Relaxed structures from a DFT study of interstitial Fe at the 30° Shockley partial in Si (Fd-3m)

They can include metastable forms and reference structures, such as a clean host or a free molecule. Learned potentials proposed many of the starting structures, and made any amorphous part.

The defect in the dipole's cell (FeSi576, charge +1, net moment 3 μB), relaxed in r2SCAN:
577
Lattice="20.5541 -18.8822 0.9265 19.5229 18.8822 -0.7957 0 0 15.3992" pbc="T T T"
Si 11.995 9.028 -0.316
Si 27.567 9.824 -0.267
Si 16.5 5.888 -0.151
Si 25.382 6.672 -0.178
Si 25.362 9.021 -0.186
Si 14.236 9.804 -0.198
Si 14.268 12.171 -0.171
Si 16.549 3.531 -0.086
Si 23.225 3.531 -0.075
Si 23.172 5.883 -0.127
Si 18.725 6.667 -0.124
Si 18.708 9.024 -0.138
Si 20.931 9.806 -0.135
Si 20.941 12.163 -0.104
Si 23.16 12.949 -0.132
Si 16.509 12.95 -0.11
Si 23.195 15.306 -0.065
Si 21.017 2.741 -0.049
Si 16.588 15.309 -0.02
Si 18.821 16.107 -0.006
Si 12.378 -0.411 0.14
Si 18.913 -0.398 0.08
Si 14.55 0.389 0.067
Si 21.118 0.387 0.058
Si 12.421 -2.779 0.266
Si 25.748 -2.747 0.255
Si 28.087 -6.663 0.405
Si 10.288 -6.035 0.435
Si 10.283 -3.726 0.436
Si 30.329 -5.862 0.522
Si 30.346 -3.48 0.48
Si 8.048 -6.726 0.554
Si 5.878 -2.772 0.67
Si 32.614 -2.719 0.837
Si 5.953 -0.392 0.847
Si 3.788 0.411 0.941
Si 39.558 -0.407 1.071
Si 37.369 0.402 1.127
Si 4.065 2.765 1.164
Si 6.332 3.53 1.243
Si 32.825 -0.375 1.291
Si 6.376 5.894 1.32
Si 33.117 3.616 1.442
Si 33.135 5.953 1.484
Si 8.625 6.646 1.519
Si 28.7 6.715 1.606
Si 28.688 9.055 1.629
Si 10.878 9.83 1.585
Si 9.185 -0.624 1.716
Si 10.949 2.694 1.68
Si 30.911 2.872 1.651
Si 13.136 5.879 1.681
Si 26.505 5.893 1.732
Si 15.359 9.027 1.74
Si 24.253 9.8 1.749
Si 24.347 2.744 1.849
Si 13.172 3.515 1.762
Si 26.547 3.538 1.782
Si 19.842 5.881 1.81
Si 15.367 6.665 1.759
Si 22.059 6.664 1.798
Si 22.038 9.017 1.787
Si 17.591 9.807 1.785
Si 24.255 12.149 1.775
Si 17.612 12.166 1.817
Si 19.84 12.952 1.831
Si 28.838 -0.389 1.949
Si 24.469 0.39 1.941
Si 17.678 2.744 1.861
Si 19.895 3.526 1.866
Si 19.899 15.309 1.911
Si 22.121 16.107 1.887
Si 15.595 -0.4 2.041
Si 22.266 -0.401 1.976
Si 11.245 0.368 2.037
Si 17.8 0.391 2.002
Si 17.97 -16.112 2.101
Si 20.194 -15.317 2.081
Si 20.174 -3.536 2.112
Si 15.723 -2.754 2.127
Si 22.39 -2.753 2.117
Si 20.242 -12.96 2.153
Si 15.824 -12.155 2.207
Si 22.472 -12.178 2.169
Si 15.822 -9.806 2.231
Si 22.487 -9.818 2.198
Si 18.038 -9.025 2.194
Si 24.719 -9.04 2.245
Si 18.014 -6.672 2.18
Si 24.707 -6.679 2.222
Si 13.57 -5.906 2.243
Si 20.231 -5.89 2.17
Si 13.525 -3.552 2.192
Si 26.902 -3.53 2.215
Si 11.388 -9.066 2.349
Si 26.939 -5.892 2.302
Si 9.17 -2.884 2.327
Si 29.13 -2.713 2.313
Si 30.894 0.612 2.266
Si 29.2 -9.853 2.403
Si 11.375 -6.727 2.371
Si 31.458 -6.673 2.477
Si 6.943 -5.956 2.498
Si 6.961 -3.617 2.545
Si 33.704 -5.909 2.667
Si 33.753 -3.543 2.747
Si 7.256 0.366 2.697
Si 36.021 -2.774 2.825
Si 2.721 -0.406 2.86
Si 0.532 0.401 2.914
Si 36.295 -0.418 3.042
Si 34.13 0.382 3.138
Si 7.477 2.706 3.151
Si 34.203 2.764 3.312
Si 32.028 6.72 3.427
Si 9.747 3.432 3.537
Si 29.791 3.717 3.538
Si 9.752 5.824 3.478
Si 29.788 6.026 3.541
Si 11.995 9.024 3.537
Si 11.988 6.644 3.581
Si 27.581 9.811 3.581
Si 14.316 2.736 3.728
Si 27.653 2.767 3.708
Si 16.494 5.882 3.7
Si 23.181 5.883 3.72
Si 18.72 6.664 3.727
Si 25.393 6.673 3.666
Si 18.707 9.022 3.712
Si 25.369 9.023 3.661
Si 14.232 9.81 3.652
Si 20.931 9.807 3.715
Si 14.256 12.18 3.679
Si 20.947 12.164 3.744
Si 16.498 12.952 3.744
Si 23.169 12.951 3.716
Si 27.696 0.399 3.838
Si 21.024 2.742 3.799
Si 16.542 3.524 3.766
Si 23.231 3.529 3.772
Si 16.551 15.312 3.826
Si 23.221 15.309 3.783
Si 18.791 16.106 3.844
Si 18.951 -0.396 3.918
Si 25.523 -0.4 3.909
Si 14.437 0.386 3.948
Si 21.155 0.389 3.897
Si 21.279 -16.114 4
Si 16.886 -15.312 4.048
Si 23.52 -15.32 4.023
Si 19.05 -2.749 4.025
Si 12.225 -0.428 4.047
Si 16.919 -12.956 4.114
Si 23.577 -12.961 4.097
Si 19.139 -12.171 4.087
Si 19.145 -9.814 4.116
Si 21.369 -9.033 4.119
Si 21.348 -6.677 4.103
Si 16.902 -5.892 4.106
Si 23.574 -5.899 4.131
Si 16.844 -3.539 4.051
Si 23.521 -3.542 4.062
Si 12.414 -2.775 4.123
Si 25.74 -2.747 4.099
Si 25.818 -12.187 4.162
Si 12.508 -9.831 4.246
Si 25.843 -9.82 4.183
Si 14.713 -9.028 4.166
Si 14.692 -6.679 4.156
Si 28.083 -9.042 4.3
Si 28.092 -6.662 4.252
Si 10.245 -5.915 4.292
Si 10.224 -3.554 4.299
Si 30.348 -3.458 4.294
Si 8.046 -6.724 4.405
Si 30.331 -5.846 4.355
Si 5.922 -2.792 4.514
Si 6.133 -0.43 4.636
Si 32.632 -2.736 4.665
Si 3.926 0.392 4.747
Si 30.936 0.611 4.723
Si 32.988 -0.405 5.032
Si 39.499 -0.408 4.958
Si 37.309 0.397 5.022
Si 4.085 2.756 5.004
Si 6.347 3.52 5.077
Si 6.385 5.888 5.161
Si 33.135 3.614 5.255
Si 33.142 5.952 5.326
Si 30.934 2.866 5.366
Si 8.63 6.645 5.364
Si 10.874 9.838 5.432
Si 10.921 2.68 5.545
Si 13.127 5.866 5.535
Si 28.694 6.728 5.5
Si 28.687 9.063 5.502
Si 13.157 3.499 5.617
Si 26.539 3.548 5.63
Si 26.499 5.901 5.589
Si 15.361 6.658 5.609
Si 22.061 6.664 5.644
Si 15.357 9.021 5.586
Si 22.038 9.016 5.635
Si 17.59 9.803 5.634
Si 24.253 9.798 5.596
Si 24.251 12.146 5.628
Si 28.985 -0.358 5.691
Si 17.683 2.745 5.708
Si 24.341 2.747 5.704
Si 19.898 3.527 5.713
Si 19.844 5.882 5.657
Si 17.613 12.163 5.662
Si 19.842 12.951 5.677
Si 19.898 15.309 5.747
Si 22.125 16.108 5.725
Si 15.63 -0.4 5.846
Si 17.826 0.393 5.824
Si 24.438 0.393 5.827
Si 20.185 -15.317 5.938
Si 22.243 -0.401 5.852
Si 17.958 -16.116 5.958
Si 20.237 -12.96 6.006
Si 22.467 -12.173 6.022
Si 22.486 -9.814 6.048
Si 18.039 -9.025 6.045
Si 18.012 -6.672 6.034
Si 20.229 -5.891 6.022
Si 13.532 -3.555 6.041
Si 20.166 -3.537 5.961
Si 15.729 -2.754 5.97
Si 22.379 -2.754 5.963
Si 11.088 0.348 5.987
Si 15.828 -12.153 6.052
Si 15.823 -9.805 6.081
Si 24.72 -9.034 6.095
Si 24.712 -6.671 6.07
Si 13.576 -5.907 6.086
Si 26.946 -5.88 6.145
Si 26.911 -3.513 6.056
Si 29.147 -2.69 6.13
Si 11.388 -9.066 6.175
Si 11.379 -6.729 6.173
Si 29.201 -9.855 6.251
Si 31.446 -6.661 6.321
Si 9.145 -2.874 6.306
Si 6.937 -5.959 6.353
Si 6.945 -3.622 6.425
Si 33.692 -5.902 6.523
Si 33.731 -3.534 6.61
Si 35.995 -2.767 6.684
Si 2.78 -0.405 6.658
Si 0.586 0.399 6.725
Si 7.091 0.395 6.651
Si 36.166 -0.403 6.932
Si 9.141 -0.621 6.961
Si 33.964 0.42 7.036
Si 7.448 2.724 7.022
Si 34.163 2.783 7.166
Si 9.745 5.829 7.331
Si 32.032 6.718 7.272
Si 9.732 3.441 7.393
Si 29.843 3.561 7.359
Si 29.829 5.918 7.379
Si 11.983 6.646 7.43
Si 11.993 9.026 7.382
Si 27.567 9.826 7.433
Si 27.657 2.771 7.547
Si 16.5 5.888 7.549
Si 25.38 6.676 7.517
Si 25.362 9.024 7.511
Si 14.233 9.805 7.499
Si 14.261 12.172 7.519
Si 27.841 0.424 7.625
Si 14.33 2.736 7.575
Si 21.017 2.741 7.65
Si 16.55 3.531 7.614
Si 23.224 3.532 7.622
Si 23.172 5.884 7.571
Si 18.725 6.667 7.576
Si 18.708 9.024 7.562
Si 20.931 9.806 7.565
Si 20.941 12.163 7.595
Si 23.16 12.948 7.567
Si 16.502 12.951 7.587
Si 23.196 15.305 7.635
Si 25.628 -0.392 7.724
Si 16.562 15.31 7.664
Si 18.804 16.106 7.686
Si 21.291 -16.115 7.841
Si 12.378 -0.411 7.84
Si 18.913 -0.397 7.78
Si 14.55 0.389 7.767
Si 21.117 0.388 7.758
Si 16.865 -15.317 7.9
Si 23.531 -15.324 7.863
Si 23.581 -12.964 7.94
Si 19.133 -12.174 7.938
Si 16.839 -3.536 7.904
Si 23.512 -3.537 7.902
Si 19.046 -2.75 7.878
Si 25.73 -2.744 7.928
Si 16.911 -12.959 7.964
Si 25.823 -12.194 8.006
Si 19.145 -9.816 7.965
Si 25.843 -9.825 8.03
Si 14.709 -9.031 8.016
Si 21.369 -9.033 7.969
Si 14.682 -6.681 8.009
Si 21.352 -6.675 7.952
Si 16.893 -5.891 7.958
Si 23.577 -5.894 7.978
Si 12.422 -2.778 7.966
Si 12.495 -9.817 8.095
Si 28.081 -9.043 8.148
Si 28.084 -6.663 8.099
Si 10.289 -6.034 8.135
Si 10.284 -3.726 8.136
Si 30.316 -3.448 8.134
Si 30.318 -5.839 8.204
Si 8.049 -6.725 8.254
Si 5.879 -2.773 8.37
Si 32.585 -2.721 8.529
Si 5.953 -0.392 8.548
Si 3.788 0.41 8.642
Si 39.554 -0.409 8.771
Si 37.361 0.397 8.824
Si 4.065 2.764 8.864
Si 6.332 3.53 8.943
Si 32.835 -0.383 8.963
Si 6.376 5.894 9.019
Si 33.121 3.611 9.131
Si 33.138 5.951 9.179
Si 8.625 6.646 9.218
Si 30.905 2.899 9.323
Si 28.701 6.721 9.304
Si 28.689 9.059 9.33
Si 10.874 9.834 9.279
Si 9.185 -0.624 9.416
Si 10.949 2.694 9.38
Si 13.136 5.879 9.38
Si 26.502 5.907 9.429
Si 15.359 9.028 9.437
Si 24.254 9.799 9.448
Si 24.347 2.749 9.546
Si 13.173 3.515 9.462
Si 26.541 3.558 9.471
Si 19.842 5.881 9.509
Si 15.367 6.666 9.459
Si 22.059 6.664 9.498
Si 22.038 9.017 9.486
Si 17.591 9.808 9.484
Si 24.255 12.148 9.474
Si 17.61 12.168 9.514
Si 19.839 12.953 9.529
Si 28.829 -0.368 9.629
Si 24.475 0.396 9.633
Si 17.679 2.744 9.561
Si 19.896 3.526 9.565
Si 19.891 15.31 9.603
Si 22.115 16.107 9.583
Si 15.595 -0.4 9.741
Si 22.271 -0.398 9.674
Si 11.245 0.368 9.737
Si 17.801 0.391 9.702
Si 17.966 -16.116 9.797
Si 20.191 -15.32 9.78
Si 20.175 -3.534 9.811
Si 15.725 -2.754 9.828
Si 22.392 -2.751 9.814
Si 20.24 -12.962 9.852
Si 15.826 -12.155 9.905
Si 22.469 -12.179 9.868
Si 15.824 -9.805 9.93
Si 22.484 -9.82 9.897
Si 18.039 -9.025 9.893
Si 24.716 -9.042 9.943
Si 18.016 -6.671 9.88
Si 24.703 -6.681 9.92
Si 13.571 -5.905 9.943
Si 20.233 -5.889 9.869
Si 13.526 -3.551 9.892
Si 26.855 -3.532 9.888
Si 30.903 0.632 9.877
Si 11.389 -9.064 10.048
Si 26.933 -5.893 9.994
Si 9.17 -2.884 10.027
Si 29.06 -2.708 9.952
Si 29.198 -9.853 10.101
Si 11.376 -6.726 10.071
Si 31.452 -6.666 10.157
Si 6.943 -5.957 10.199
Si 6.962 -3.618 10.245
Si 33.702 -5.917 10.363
Si 33.743 -3.553 10.426
Si 7.257 0.366 10.397
Si 36.014 -2.776 10.523
Si 2.719 -0.406 10.56
Si 0.528 0.399 10.614
Si 36.287 -0.421 10.741
Si 34.112 0.372 10.833
Si 7.477 2.707 10.851
Si 34.199 2.759 11.01
Si 32.032 6.719 11.123
Si 9.747 3.433 11.236
Si 29.792 3.721 11.227
Si 9.752 5.825 11.177
Si 29.792 6.031 11.24
Si 11.994 9.029 11.233
Si 11.988 6.648 11.279
Si 27.582 9.81 11.283
Si 14.317 2.736 11.428
Si 27.644 2.799 11.398
Si 16.495 5.883 11.399
Si 23.182 5.884 11.42
Si 18.721 6.665 11.426
Si 25.393 6.675 11.368
Si 18.707 9.022 11.411
Si 25.368 9.025 11.363
Si 14.233 9.811 11.351
Si 20.931 9.807 11.414
Si 14.259 12.18 11.378
Si 20.947 12.165 11.442
Si 16.5 12.954 11.443
Si 23.169 12.951 11.415
Si 27.698 0.442 11.516
Si 21.025 2.743 11.498
Si 16.543 3.525 11.466
Si 23.233 3.53 11.471
Si 16.554 15.314 11.525
Si 23.217 15.309 11.479
Si 18.792 16.107 11.54
Si 18.954 -0.395 11.618
Si 25.529 -0.385 11.605
Si 14.438 0.386 11.648
Si 21.159 0.39 11.596
Si 21.277 -16.115 11.698
Si 16.883 -15.315 11.744
Si 23.518 -15.322 11.722
Si 19.054 -2.749 11.726
Si 12.225 -0.428 11.747
Si 16.918 -12.957 11.812
Si 23.575 -12.963 11.796
Si 19.138 -12.172 11.786
Si 19.146 -9.814 11.815
Si 21.37 -9.032 11.819
Si 21.35 -6.675 11.803
Si 16.903 -5.891 11.806
Si 23.577 -5.895 11.831
Si 16.847 -3.538 11.752
Si 23.521 -3.537 11.764
Si 12.415 -2.775 11.823
Si 25.739 -2.733 11.79
Si 25.817 -12.189 11.861
Si 12.51 -9.831 11.944
Si 25.839 -9.823 11.882
Si 14.715 -9.028 11.865
Si 14.693 -6.678 11.856
Si 28.082 -6.667 11.949
Si 30.227 -3.517 11.913
Si 28.078 -9.046 11.999
Si 10.245 -5.915 11.992
Si 10.224 -3.554 11.999
Si 8.046 -6.725 12.106
Si 30.33 -5.874 12.057
Si 5.919 -2.792 12.212
Si 6.133 -0.43 12.335
Si 30.974 0.684 12.301
Si 32.726 -2.772 12.397
Si 3.926 0.392 12.445
Si 39.493 -0.407 12.657
Si 37.297 0.398 12.725
Si 4.084 2.756 12.703
Si 33.026 -0.386 12.77
Si 6.347 3.52 12.777
Fe 30.852 -1.544 12.863
Si 6.386 5.889 12.86
Si 33.14 3.615 12.956
Si 33.143 5.954 13.025
Si 30.93 2.887 13.074
Si 8.632 6.647 13.063
Si 10.877 9.841 13.131
Si 10.921 2.681 13.245
Si 13.127 5.868 13.234
Si 28.698 6.72 13.204
Si 28.689 9.058 13.203
Si 13.157 3.5 13.316
Si 26.539 3.548 13.336
Si 26.499 5.901 13.293
Si 15.361 6.659 13.309
Si 22.061 6.664 13.344
Si 15.357 9.022 13.286
Si 22.038 9.017 13.334
Si 17.591 9.803 13.333
Si 24.253 9.797 13.298
Si 24.25 12.146 13.328
Si 28.937 -0.326 13.382
Si 17.683 2.745 13.407
Si 24.342 2.748 13.406
Si 19.899 3.527 13.412
Si 19.845 5.882 13.356
Si 17.615 12.163 13.362
Si 19.844 12.952 13.376
Si 19.899 15.31 13.446
Si 22.126 16.108 13.423
Si 15.63 -0.4 13.545
Si 17.827 0.392 13.523
Si 24.443 0.394 13.528
Si 20.184 -15.318 13.636
Si 22.246 -0.4 13.552
Si 17.955 -16.114 13.657
Si 20.237 -12.959 13.705
Si 22.467 -12.173 13.721
Si 22.486 -9.813 13.748
Si 18.04 -9.025 13.745
Si 18.013 -6.672 13.734
Si 20.23 -5.89 13.722
Si 13.532 -3.556 13.74
Si 20.172 -3.536 13.664
Si 15.729 -2.754 13.669
Si 22.387 -2.753 13.67
Si 11.088 0.349 13.687
Si 15.83 -12.154 13.751
Si 15.824 -9.804 13.781
Si 24.72 -9.035 13.796
Si 24.713 -6.67 13.771
Si 13.576 -5.909 13.785
Si 26.949 -5.88 13.848
Si 26.896 -3.507 13.753
Si 11.389 -9.068 13.874
Si 11.379 -6.731 13.872
Si 29.135 -2.756 13.901
Si 29.202 -9.851 13.951
Si 31.459 -6.655 14.03
Si 9.143 -2.874 14.005
Si 6.936 -5.959 14.053
Si 6.943 -3.622 14.124
Si 33.708 -5.904 14.228
Si 33.798 -3.536 14.346
Si 7.091 0.395 14.349
Si 36.038 -2.762 14.403
Si 2.78 -0.405 14.356
Si 0.586 0.4 14.423
Si 36.161 -0.394 14.643
Si 9.141 -0.621 14.66
Si 7.448 2.725 14.721
Si 33.957 0.449 14.77
Si 34.167 2.806 14.878
Si 9.745 5.83 15.031
Si 32.031 6.714 14.973
Si 9.732 3.442 15.092
Si 29.842 3.536 15.085
Si 29.831 5.902 15.083
Si 11.984 6.648 15.129
Si 27.655 2.749 15.25
Si 27.835 0.393 15.348
Si 14.33 2.736 15.273
Si 25.619 -0.399 15.433
Si 21.291 -16.114 15.541
Si 16.87 -15.309 15.603
Si 23.53 -15.323 15.562
Si 23.582 -12.963 15.64
Si 19.135 -12.171 15.639
Si 16.838 -3.537 15.604
Si 23.524 -3.538 15.612
Si 19.046 -2.751 15.577
Si 16.914 -12.953 15.666
Si 25.824 -12.194 15.706
Si 19.147 -9.814 15.666
Si 25.844 -9.825 15.73
Si 14.707 -9.034 15.716
Si 21.37 -9.032 15.67
Si 14.681 -6.683 15.709
Si 21.353 -6.675 15.652
Si 16.892 -5.892 15.657
Si 23.579 -5.895 15.68
Si 12.493 -9.821 15.795
Si 28.082 -9.044 15.849
